Relaxed structures: amorphous As41Ag5Se54

A learned potential made each cell by melting and quenching, and DFT then relaxed it at 0 K.

A cell of the glass, with its volume free (5 Ag, 41 As and 54 Se atoms), relaxed in r2SCAN+rVV10:
100
Lattice="14.0745 0 0 0 14.0745 0 0 0 14.0745" pbc="T T T"
As 7.891 2.85 0.119
As 13.58 2.918 0.072
Se 5.891 6.938 0.305
As 12.364 10.501 0.499
As 2.188 5.957 0.678
Se 11.711 8.197 0.984
Se 7.872 9.955 0.959
Ag 2.562 13.95 1.091
Se 4.961 0.612 1.459
Se 8.476 0.127 1.564
Se 0.247 12.985 1.622
As 10.899 14.003 1.697
As 5.938 8.821 1.802
Se 10.799 11.546 2.048
Se 2.215 9.741 2.217
Se 7.964 3.914 2.282
Se 13.194 2.769 2.416
Se 2.51 3.284 2.652
As 5.599 4.235 2.68
As 1.94 12.026 2.903
As 10.771 8.415 3.2
As 4.519 2.032 3.323
Se 10.953 5.997 3.389
As 0.951 1.702 3.557
Se 3.742 7.145 3.683
Se 7.299 8.016 3.664
Se 5.964 11.55 3.669
Se 10.701 0.74 3.986
Se 0.468 6.395 3.969
Se 12.663 9.539 4.364
As 12.433 13.379 4.789
Se 5.986 4.576 5.015
As 2.511 5.535 4.971
Se 9.213 11.791 4.982
As 4.731 13.203 4.958
As 0.661 11.508 5.132
As 5.652 7.004 5.17
Se 6.748 0.415 5.416
Se 11.636 5.726 5.612
As 5.972 10.077 5.592
Se 0.229 2.605 5.687
As 14.019 8.019 5.676
Se 1.849 9.64 5.929
As 11.016 12.215 6.518
As 9.599 4.882 6.62
As 8.177 6.941 6.625
As 13.487 0.584 6.693
Se 9.717 8.736 6.674
Se 1.371 13.12 6.741
As 8.189 10.654 6.818
Se 4.529 11.663 6.805
Se 2.732 6.74 7.103
Se 3.883 1.984 7.292
As 6.253 1.504 7.49
Se 10.157 0.088 7.591
As 2.017 4.738 8.308
Se 13.82 5.601 8.425
Se 6.761 4.546 8.502
As 12.396 3.711 8.82
Se 10.536 5.285 8.832
As 7.692 6.729 9.01
Se 5.974 8.403 9.05
Se 6.028 13.688 8.981
As 3.095 0.905 9.33
As 0.274 9.181 9.339
Se 0.944 1.907 9.389
As 13.184 11.448 9.602
Ag 11.713 13.958 9.559
Se 2.505 9.67 9.947
As 8.118 14.041 10.109
Ag 8.648 3.762 10.227
Se 2.837 5.632 10.385
Ag 5.213 4.331 10.509
Se 8.453 11.659 10.512
As 11.49 9.863 10.702
As 2.494 11.877 11.007
Se 12.425 3.897 11.237
Se 4.085 2.054 11.312
Ag 13.917 0.639 11.357
Se 13.28 8.404 11.398
As 6.119 8.734 11.489
As 6.271 11.217 11.473
As 10.486 2.528 11.69
Se 0.186 12.031 11.669
As 2.219 3.601 11.847
Se 8.411 8.156 11.907
Se 11.35 0.334 12.058
Se 7.04 0.506 12.265
Se 7.319 4.638 12.438
Se 10.882 11.007 12.722
Se 2.608 7.827 13.225
Se 3.267 11.396 13.237
Se 1.324 1.504 13.471
Se 3.712 4.495 13.548
As 8.499 13.101 13.488
Se 0.168 5.239 13.658
As 8.155 6.559 13.715
Se 10.284 3.228 14
As 1.497 9.838 13.994
As 6.558 11.654 13.96

A cell of the glass, with its volume free (5 Ag, 41 As and 54 Se atoms), relaxed in r2SCAN+rVV10:
100
Lattice="13.9886 0 0 0 13.9886 0 0 0 13.9886" pbc="T T T"
As 12.123 9.277 0.134
Se 1.708 5.145 0.395
Se 1.847 8.768 0.548
Se 12.578 7.029 0.703
As 0.247 10.535 0.651
Se 4.978 12.019 0.928
Se 9.184 0.473 1.08
Se 7.476 7.252 1.125
As 5.663 8.827 1.085
Se 6.994 10.819 1.118
As 11.101 12.963 1.186
As 0.795 6.938 1.713
As 3.118 4.186 2.17
As 6.395 5.575 2.522
Se 4.167 6.391 2.635
Se 2.382 13.281 2.568
Se 12.677 1.534 2.726
Se 9.962 3.958 2.731
As 12.435 3.855 3.039
Se 13.764 10.943 3.022
As 4.657 13.277 3.058
As 9.545 1.672 3.263
As 11.528 10.063 3.251
Se 7.092 2.055 3.534
Ag 1.449 1.46 3.553
Se 1.628 3.979 3.943
Se 3.371 9.863 3.851
Se 8.683 8.186 4.154
Se 12.242 8.177 4.604
Se 5.019 11.386 4.604
As 8.443 11.316 4.677
As 7.274 6.31 4.789
Se 10.857 11.662 4.949
As 1.868 6.943 5.433
Se 0.066 13.734 5.45
As 6.682 3.426 5.462
Se 12.525 3.95 5.503
As 11.405 1.858 5.846
As 10.307 7.656 5.885
Se 7.567 13.33 5.902
Se 3.942 1.068 6.003
Se 5.447 7.38 6.104
As 2.895 9.128 6.06
Se 3.805 5.69 6.23
Se 0.621 10.171 6.323
As 8.856 4.283 6.434
As 1.774 12.483 6.644
As 7.83 10.063 6.74
As 5.876 1.739 7.131
As 13.051 0.687 7.411
Se 1.483 3.042 7.433
Se 0.429 6.851 7.426
As 10.169 9.647 7.448
Se 10.079 2.602 7.757
Ag 9.206 0.166 7.978
Se 11.61 12.748 7.978
As 7.835 7.279 8.114
As 7.361 12.136 8.057
Se 4.921 11.616 8.213
As 0.065 9.014 8.407
Ag 3.678 0.024 8.474
Se 7.718 4.901 8.471
Se 4.954 3.323 8.794
Se 1.244 12.969 8.848
As 13.748 3.984 8.877
As 2.835 2.355 9.282
Se 9.752 8.142 9.333
Se 5.98 7.942 9.539
Se 3.22 6.038 9.702
Se 2.019 9.652 9.753
Se 13.129 2.122 10.399
As 11.66 13.238 10.414
As 1.475 4.624 10.575
Se 5.361 0.058 10.727
As 4.897 11.664 10.671
Se 9.388 13.849 10.684
Se 7.19 11.102 11.114
Se 9.43 3.479 11.17
As 2.327 7.704 11.2
Se 0.165 6.623 11.276
As 10.694 11.075 11.312
As 7.049 8.718 11.553
As 11.323 4.852 11.723
Se 12.669 9.582 11.736
Ag 0.694 11.351 11.689
Se 6.248 5.03 11.841
Se 1.743 13.687 12.104
Se 3.398 2.725 12.611
As 13.986 2.919 12.551
Se 9.801 6.534 12.573
Ag 10.095 1.428 12.747
Se 4.947 8.656 12.736
As 4.465 0.573 13.005
As 8.298 4.654 12.986
Se 12.536 13.542 13.329
Se 9.861 11.555 13.508
Se 11.938 3.463 13.69
As 5.195 3.879 13.748
As 0.557 0.786 13.871
Se 6.427 1.831 13.923

A cell of the glass, with its volume free (5 Ag, 41 As and 54 Se atoms), relaxed in r2SCAN+rVV10:
100
Lattice="14.1369 0 0 0 14.1369 0 0 0 14.1369" pbc="T T T"
As 11.783 2.557 0.415
Se 1.156 6.735 0.474
As 9.387 12.358 0.739
As 10.726 6.623 0.775
As 3.217 0.877 0.884
Ag 6.876 2.19 1.046
Se 4.678 7.973 0.986
Se 7.169 11.293 1.05
Se 13.319 4.252 1.246
Se 12.611 13.601 1.22
Se 0.403 10.486 1.423
As 7.969 5.248 1.77
As 11.031 8.9 1.789
Se 8.835 0.948 2.131
Se 2.655 2.768 2.394
As 13.483 8.59 2.425
As 0.475 1.608 2.471
As 10.442 2.619 2.583
Ag 4.211 5.905 2.737
Se 6.073 4.188 2.761
Se 7.49 7.502 2.801
As 13.691 12.22 2.909
Se 1.563 13.588 3.068
Se 2.61 7.85 3.395
Ag 9.185 9.433 3.437
Se 4.022 11.292 3.564
Se 10.556 11.55 3.851
Se 12.196 5.762 4.094
Se 11.531 1.203 4.249
Se 4.665 0.577 4.292
As 7.349 12.464 4.308
As 4.645 9.134 4.374
Se 13.642 2.194 4.644
Se 13.49 9.244 4.714
Se 8.954 4.514 4.758
As 0.334 5.407 4.867
As 7.597 6.475 5.081
Se 7.431 10.22 5.174
As 5.107 12.599 5.333
As 1.19 7.773 5.355
As 3.123 1.36 5.996
As 10.771 5.562 6.039
Se 9.529 7.66 5.963
Se 8.478 13.679 6.091
As 10.022 11.801 6.186
Se 12.205 12.841 6.468
Se 3.909 9.446 6.656
Se 2.116 13.378 6.772
Se 3.811 5.801 7.094
Se 0.073 4.755 7.2
As 5.328 7.655 7.402
Se 4.975 1.315 7.522
Se 0.12 10.167 7.639
As 7.01 4.379 7.77
As 11.889 9.56 7.803
As 0.013 7.059 7.861
Se 0.592 1.441 8.583
As 4.715 4.423 8.832
Se 11.903 7.338 8.77
As 12.775 12.878 8.791
As 8.102 2.387 8.979
Se 8.118 6.09 8.952
As 2.065 13.697 9.13
Se 11.11 0.401 9.328
Se 10.212 3.458 9.476
As 3.903 1.229 9.673
Se 1.499 7.32 9.732
As 1.199 9.748 9.73
As 4.855 8.207 9.795
As 11.623 10.888 9.843
Se 7.203 8.748 10.136
Se 5.855 14.097 10.324
Se 13.971 2.619 10.455
Se 4.821 5.98 10.664
As 8.899 4.857 10.983
Se 7.229 3.041 11.14
Se 13.41 10.041 11.181
Se 7.018 10.913 11.152
As 12.043 1.348 11.331
Se 10.063 7.747 11.631
Ag 9.675 10.658 11.557
Se 13.129 13.351 11.774
Se 12.883 5.483 11.865
Se 2.721 9.414 12.516
Se 3.522 12.706 12.655
Se 9.323 13.23 12.682
As 5.655 13.811 12.719
As 12.101 7.478 12.966
Ag 8.834 1.599 13.053
As 6.379 9.905 13.346
As 0.476 4.768 13.394
As 3.248 7.219 13.416
Se 1.33 1.334 13.539
Se 4.911 1.94 13.503
Se 10.041 3.841 13.632
Se 7.216 5.842 13.644
As 8.767 7.705 13.74
As 0.282 13.29 13.758
Se 10.949 10.5 14.128
As 4.076 10.7 14.051

A cell of the glass, with its volume free (5 Ag, 41 As and 54 Se atoms), relaxed in r2SCAN+rVV10:
100
Lattice="13.9912 0 0 0 13.9912 0 0 0 13.9912" pbc="T T T"
As 3.77 5.622 0.021
Ag 0.932 8.21 0.068
Ag 5.502 0.813 0.396
Se 3.248 9.407 0.525
Se 1.532 5.736 0.735
Se 4.833 7.702 0.946
As 6.537 3.629 1.059
Se 7.581 5.806 1.126
Se 10.823 12.762 1.127
Se 7.386 11.078 1.238
Se 0.871 11.457 1.245
As 2.547 13.317 1.416
Ag 10.765 1.418 1.455
Ag 2.977 2.093 1.865
Se 12.824 7.486 1.945
As 11.018 9.076 1.941
Se 4.42 4.384 2.005
Se 10.745 3.849 2.294
Ag 6.42 13.056 2.465
Se 8.529 0.897 2.651
As 2.335 10.157 2.66
As 13.036 4.248 2.826
Se 13.382 0.631 2.927
Se 5.307 1.262 3.187
Se 9.348 7.835 3.179
Se 3.753 12.068 3.203
As 7.187 2.802 3.338
As 9.997 11.883 3.26
Se 11.889 10.479 3.695
As 12.353 6.36 4.09
As 6.085 6.873 4.111
As 6.348 9.35 4.184
Se 1.83 2.569 4.373
Se 3.684 7.202 4.432
As 13.401 2.454 4.546
As 0.319 13.006 4.462
As 10.66 13.818 4.699
As 8.719 9.427 4.931
Se 6.98 12.552 5.311
Se 0.328 6.893 5.514
As 2.212 0.476 5.559
Se 5.24 4.146 5.663
Se 10.213 4.824 5.868
As 3.17 5.335 5.854
Se 12.503 12.85 6.059
Se 13.84 9.15 6.175
Se 8.096 1.725 6.346
Se 6.761 6.055 6.292
As 5.387 9.288 6.464
As 8.89 13.441 6.493
Se 3.731 11.06 6.572
As 10.319 2.613 6.846
Se 8.688 8.042 6.827
As 5.947 11.544 7.323
Se 1.223 1.024 7.677
As 11.424 5.852 7.685
As 2.862 2.831 7.978
Se 13.006 3.987 8.009
Se 3.763 6.233 8.037
As 0.109 8.979 8.53
Se 4.883 1.673 8.576
Se 11.404 0.256 8.799
Se 0.297 11.291 8.853
As 9.218 3.228 8.983
As 1.738 5.856 9.284
Se 8.701 11.578 9.302
As 11.143 11.878 9.358
Se 9.885 5.478 9.463
Se 5.581 8.87 9.516
As 3.138 9.018 9.618
As 8.587 9.222 9.74
Se 11.019 8.773 9.83
As 12.966 2.87 10.148
Se 2.202 3.627 10.148
As 10.685 1.874 10.483
As 4.123 0.774 10.705
Se 5.895 13.142 10.689
As 7.9 0.442 10.993
As 6.974 2.824 10.953
Se 0.776 13.905 11.038
Se 2.675 7.168 11.125
Se 3.095 10.859 11.142
As 0.676 11.373 11.301
Se 6.487 6.053 11.448
Se 13.034 4.817 11.594
Se 11.62 11.945 11.709
Se 13.704 8.643 11.829
As 5.899 8.39 11.901
As 11.501 9.451 12.085
Se 8.084 9.334 12.171
Se 4.958 2.437 12.29
Se 8.686 3.479 12.583
As 8.435 5.885 12.823
As 0.455 0.341 13.342
Se 12.348 1.6 13.321
Se 8.073 0.403 13.405
Se 1.692 2.455 13.501
Se 3.837 12.982 13.533
As 13.628 3.787 13.706
As 8.832 12.048 13.693

A cell of the glass, with its volume free (5 Ag, 41 As and 54 Se atoms), relaxed in r2SCAN+rVV10:
100
Lattice="13.898 0 0 0 13.898 0 0 0 13.898" pbc="T T T"
Se 0.342 1.831 0.002
Se 7.027 9.754 0.115
As 9.248 2.262 0.222
As 10.811 8.724 0.265
Se 6.51 4.335 0.861
As 11.399 4.506 0.93
As 6.18 6.777 0.976
Ag 3.175 9.336 0.958
Se 10.9 0.629 1.085
Se 13.197 6.046 1.346
Se 3.819 6.523 1.402
As 6.178 11.674 1.358
Se 1.899 12.374 1.377
As 8.554 12.447 1.376
As 2.113 0.894 1.524
As 8.944 9.926 1.541
Se 7.44 1.289 1.561
Se 9.687 6.1 1.571
Se 0.756 8.862 1.942
Se 2.042 3.999 2.428
As 8.051 4.708 2.68
As 4.11 5.004 3.304
Se 6.879 6.654 3.442
Se 4.283 9.47 3.412
As 8.853 1.4 3.548
Se 4.411 0.287 3.639
Se 6.334 10.685 3.57
As 13.016 2.243 3.719
As 13.306 6.145 3.746
Se 11.089 12.243 3.689
As 8.761 12.796 3.833
Se 10.096 8.862 4.087
Se 0.647 0.454 4.421
As 0.705 4.067 4.421
Se 11.184 5.275 4.567
As 2.781 11.046 4.573
As 2.82 1.523 5.058
As 6.97 2.173 5.088
Se 13.288 10.443 5.118
Se 3.178 6.203 5.215
As 4.668 12.464 5.403
As 11.268 2.506 5.532
As 10.93 10.615 5.531
As 8.935 7.575 5.879
As 0.692 8.504 6.136
Se 8.241 3.874 6.293
Se 6.947 8.97 6.348
Ag 0.458 12.424 6.431
As 12.458 4.475 6.555
As 5.197 6.061 6.61
Se 7.262 0.369 6.677
Se 2.507 10.011 6.73
Se 3.138 13.804 6.809
Se 11.252 0.376 6.88
Se 1.374 3.136 7.543
Se 10.545 7.988 7.49
Se 4.717 3.939 7.638
As 7.603 10.79 7.834
As 9.272 1.16 7.978
Ag 0.844 5.622 8.243
Se 13.882 8.046 8.302
Se 5.346 11.467 8.345
As 7.003 3.546 8.378
Se 4.662 7.647 8.378
Se 11.106 5.184 8.45
Ag 5.301 0.34 8.587
Se 0.17 13.037 8.938
Se 7.808 5.592 9.287
Se 11.309 10.589 9.437
Se 11.479 3.004 9.495
Se 8.988 13.222 9.515
As 1.002 2.212 9.658
As 2.992 6.571 9.697
Se 7.801 9.372 9.81
As 2.44 12.784 9.849
Se 3.241 1.195 10.187
As 7.132 0.42 10.659
As 2.158 8.755 10.705
As 12.855 11.839 10.81
Ag 5.449 10.715 10.935
Se 0.784 4.306 10.965
As 9.535 10.422 11.127
Se 5.341 3.699 11.387
As 12.563 3.275 11.631
As 7.391 4.954 11.629
Se 11.663 13.81 11.581
Se 8.585 2.103 11.848
As 4.015 5.692 11.874
Se 6.015 6.99 11.998
Se 9.767 8.195 12.062
Se 1.625 12.425 12.05
Se 0.506 7.741 12.161
Se 6.568 12.734 12.241
Se 3.937 9.172 12.377
Se 11.323 5.146 12.482
As 3.613 12.545 13.498
Se 12.076 10.629 13.599
As 0.557 9.687 13.687
As 12.833 13.794 13.727
Se 3.99 0.983 13.87

A cell of the glass, with its volume free (5 Ag, 41 As and 54 Se atoms), relaxed in r2SCAN+rVV10:
100
Lattice="13.9194 0 0 0 13.9194 0 0 0 13.9194" pbc="T T T"
As 8.363 6.777 0.005
Se 13.333 3.716 0.144
As 1.833 3.902 0.123
Se 5.47 13.652 0.141
As 6.879 8.791 0.249
Ag 10.533 1.366 0.26
Se 4.873 7.468 0.389
Se 9.6 3.752 0.612
As 7.694 0.676 0.715
Se 0.624 9.98 0.787
As 13.143 1.531 1.087
Se 11.633 7.221 1.098
As 7.298 3.116 1.188
Se 9.76 11.501 1.269
Se 2.222 13.165 1.276
As 13.712 6.312 1.893
Se 4.258 2.25 2.307
As 3.719 8.292 2.324
Se 12.896 12.459 2.517
As 4.951 13.803 2.54
As 7.454 9.365 2.586
Se 7.301 0.108 3.043
Se 6.393 5.633 3.037
Se 5.198 10.053 3.042
Se 0.469 1.861 3.15
Ag 10.184 4.462 3.074
As 1.036 13.488 3.355
Se 10.586 1.109 3.611
Se 12.747 4.881 3.619
Se 0.342 7.996 3.592
Se 7.978 7.275 3.713
As 2.787 4.954 3.804
As 9.62 11.567 3.887
As 4.534 6.709 4.134
Se 10.843 9.512 4.372
As 11.572 12.994 4.472
As 4.316 3.102 4.577
Se 8.285 3.478 4.622
Se 2.449 10.933 4.727
As 13.519 6.518 5.33
As 9.718 1.933 5.713
As 0.246 10.878 5.748
Se 2.657 1.847 5.816
As 2.979 8.819 5.82
Se 1.619 5.204 5.927
Se 5.184 13.224 5.927
As 7.597 13.637 6.195
Ag 8.19 5.3 6.423
Se 10.455 6.559 6.406
Se 8.227 11.335 6.389
As 9.858 8.949 6.467
Se 11.419 3.418 6.632
Se 5.641 5.77 7.095
Se 0.915 8.956 7.118
As 4.521 1.209 7.243
As 6.421 8.143 7.179
Se 0.522 12.783 7.201
Se 4.577 9.683 7.389
As 12.368 1.397 7.498
Ag 3.061 6.165 7.831
Se 11.583 9.283 8.208
As 2.533 12.104 8.363
Se 7.658 0.086 8.6
As 11.2 6.945 8.752
Se 13.48 6.211 8.921
As 7.453 11.635 8.928
Se 11.217 12.414 8.893
Se 8.384 4.206 8.98
Se 3.25 0.35 9.128
As 0.118 2.43 9.102
Se 5.956 4.333 9.131
As 10.899 0.801 9.472
Se 7.124 8.304 9.462
Se 2.964 4.133 9.654
Se 3.2 7.737 10.022
Se 12.829 4.243 10.12
As 9.569 11.11 10.096
Se 1.218 11.512 10.287
Se 12.931 1.181 10.84
As 5.238 8.569 11.022
Se 4.904 10.99 10.95
As 9.07 4.347 11.334
As 3.591 5.656 11.315
Se 6.031 2.364 11.405
Se 8.46 12.615 11.611
Se 8.342 2.054 11.661
Se 13.044 8.57 11.703
As 7.08 5.647 12.112
As 2.82 11.61 12.084
Se 9.693 7.923 12.26
Se 2.224 2.101 12.477
Se 12.539 12.108 12.473
As 11.761 6.734 12.637
Se 1.595 5.906 12.687
Se 2.268 9.496 13.136
Ag 6.696 11.21 13.066
As 5.771 3.907 13.274
As 10.422 12.883 13.402
As 0.909 0.332 13.473
As 12.365 9.967 13.54
